Relaxed structures: TaS2

In TaS2, one Ta atom in 12 (site 2 of 2) was replaced by Li or Zn. All runs used one cell of 36 atoms, in which the atoms and the lattice relaxed.

Li substituting for Ta (site 2 of 2) in TaS2 (P63/mmc), 1 in 12, relaxed in r2SCAN+D3(BJ):
{"group": "P-62m", "cell": {"a": 5.826, "c": 23.466}, "sites": [["Li", "1b", 0, 0, 0.5], ["S", "6i", 0, 0.3333, 0.0654], ["S", "6i", 0, 0.3343, 0.3171], ["S", "6i", 0, 0.6468, 0.4348], ["S", "6i", 0, 0.6671, 0.1879], ["Ta", "1a", 0, 0, 0], ["Ta", "2c", "1/3", "2/3", 0], ["Ta", "2d", "1/3", "2/3", 0.5], ["Ta", "2e", 0, 0, 0.2529], ["Ta", "4h", "1/3", "2/3", 0.2524]]}

Li substituting for Ta (site 2 of 2) in TaS2 (P63/mmc), 1 in 12, relaxed in rVV10:
{"group": "P-62m", "cell": {"a": 5.899, "c": 23.643}, "sites": [["Li", "1b", 0, 0, 0.5], ["S", "6i", 0, 0.3333, 0.0659], ["S", "6i", 0, 0.3344, 0.3171], ["S", "6i", 0, 0.6477, 0.4344], ["S", "6i", 0, 0.6671, 0.1868], ["Ta", "1a", 0, 0, 0], ["Ta", "2c", "1/3", "2/3", 0], ["Ta", "2d", "1/3", "2/3", 0.5], ["Ta", "2e", 0, 0, 0.2524], ["Ta", "4h", "1/3", "2/3", 0.2518]]}

Li substituting for Ta (site 2 of 2) in TaS2 (P63/mmc), 1 in 12, relaxed in r2SCAN+D3(BJ)-ATM:
{"group": "P-62m", "cell": {"a": 5.835, "c": 23.651}, "sites": [["Li", "1a", 0, 0, 0], ["S", "6i", 0, 0.333, 0.3113], ["S", "6i", 0, 0.3538, 0.0648], ["S", "6i", 0, 0.6658, 0.1832], ["S", "6i", 0, 0.6667, 0.4351], ["Ta", "1b", 0, 0, 0.5], ["Ta", "2c", "1/3", "2/3", 0], ["Ta", "2d", "1/3", "2/3", 0.5], ["Ta", "2e", 0, 0, 0.2469], ["Ta", "4h", "1/3", "2/3", 0.2474]]}

Li substituting for Ta (site 2 of 2) in TaS2 (P63/mmc), 1 in 12, relaxed in HSE06+D3(BJ):
{"group": "P-62m", "cell": {"a": 5.735, "c": 22.573}, "sites": [["Li", "1a", 0, 0, 0], ["S", "6i", 0, 0.3329, 0.3159], ["S", "6i", 0, 0.349, 0.0676], ["S", "6i", 0, 0.6655, 0.1804], ["S", "6i", 0, 0.6667, 0.432], ["Ta", "1b", 0, 0, 0.5], ["Ta", "2c", "1/3", "2/3", 0], ["Ta", "2d", "1/3", "2/3", 0.5], ["Ta", "2e", 0, 0, 0.2478], ["Ta", "4h", "1/3", "2/3", 0.2483]]}

Zn substituting for Ta (site 2 of 2) in TaS2 (P63/mmc), 1 in 12, relaxed in r2SCAN+D3(BJ):
{"group": "P-62m", "cell": {"a": 5.813, "c": 23.787}, "sites": [["S", "6i", 0, 0.3334, 0.3146], ["S", "6i", 0, 0.3509, 0.0652], ["S", "6i", 0, 0.6667, 0.4354], ["S", "6i", 0, 0.667, 0.1869], ["Ta", "1b", 0, 0, 0.5], ["Ta", "2c", "1/3", "2/3", 0], ["Ta", "2d", "1/3", "2/3", 0.5], ["Ta", "2e", 0, 0, 0.2509], ["Ta", "4h", "1/3", "2/3", 0.2507], ["Zn", "1a", 0, 0, 0]]}

Zn substituting for Ta (site 2 of 2) in TaS2 (P63/mmc), 1 in 12, relaxed in rVV10:
{"group": "P-62m", "cell": {"a": 5.891, "c": 23.884}, "sites": [["S", "6i", 0, 0.3332, 0.314], ["S", "6i", 0, 0.3333, 0.0653], ["S", "6i", 0, 0.6477, 0.434], ["S", "6i", 0, 0.6666, 0.185], ["Ta", "1a", 0, 0, 0], ["Ta", "2c", "1/3", "2/3", 0], ["Ta", "2d", "1/3", "2/3", 0.5], ["Ta", "2e", 0, 0, 0.2494], ["Ta", "4h", "1/3", "2/3", 0.2495], ["Zn", "1b", 0, 0, 0.5]]}

Zn substituting for Ta (site 2 of 2) in TaS2 (P63/mmc), 1 in 12, relaxed in r2SCAN+D3(BJ)-ATM:
{"group": "P-62m", "cell": {"a": 5.822, "c": 23.988}, "sites": [["S", "6i", 0, 0.3334, 0.314], ["S", "6i", 0, 0.3511, 0.0647], ["S", "6i", 0, 0.6667, 0.436], ["S", "6i", 0, 0.6669, 0.1875], ["Ta", "1b", 0, 0, 0.5], ["Ta", "2c", "1/3", "2/3", 0], ["Ta", "2d", "1/3", "2/3", 0.5], ["Ta", "2e", 0, 0, 0.2509], ["Ta", "4h", "1/3", "2/3", 0.2507], ["Zn", "1a", 0, 0, 0]]}

Zn substituting for Ta (site 2 of 2) in TaS2 (P63/mmc), 1 in 12, relaxed in HSE06+D3(BJ):
{"group": "P-62m", "cell": {"a": 5.73, "c": 22.852}, "sites": [["S", "6i", 0, 0.3328, 0.3155], ["S", "6i", 0, 0.3333, 0.0672], ["S", "6i", 0, 0.6498, 0.4321], ["S", "6i", 0, 0.6665, 0.1817], ["Ta", "1a", 0, 0, 0], ["Ta", "2c", "1/3", "2/3", 0], ["Ta", "2d", "1/3", "2/3", 0.5], ["Ta", "2e", 0, 0, 0.2484], ["Ta", "4h", "1/3", "2/3", 0.2486], ["Zn", "1b", 0, 0, 0.5]]}
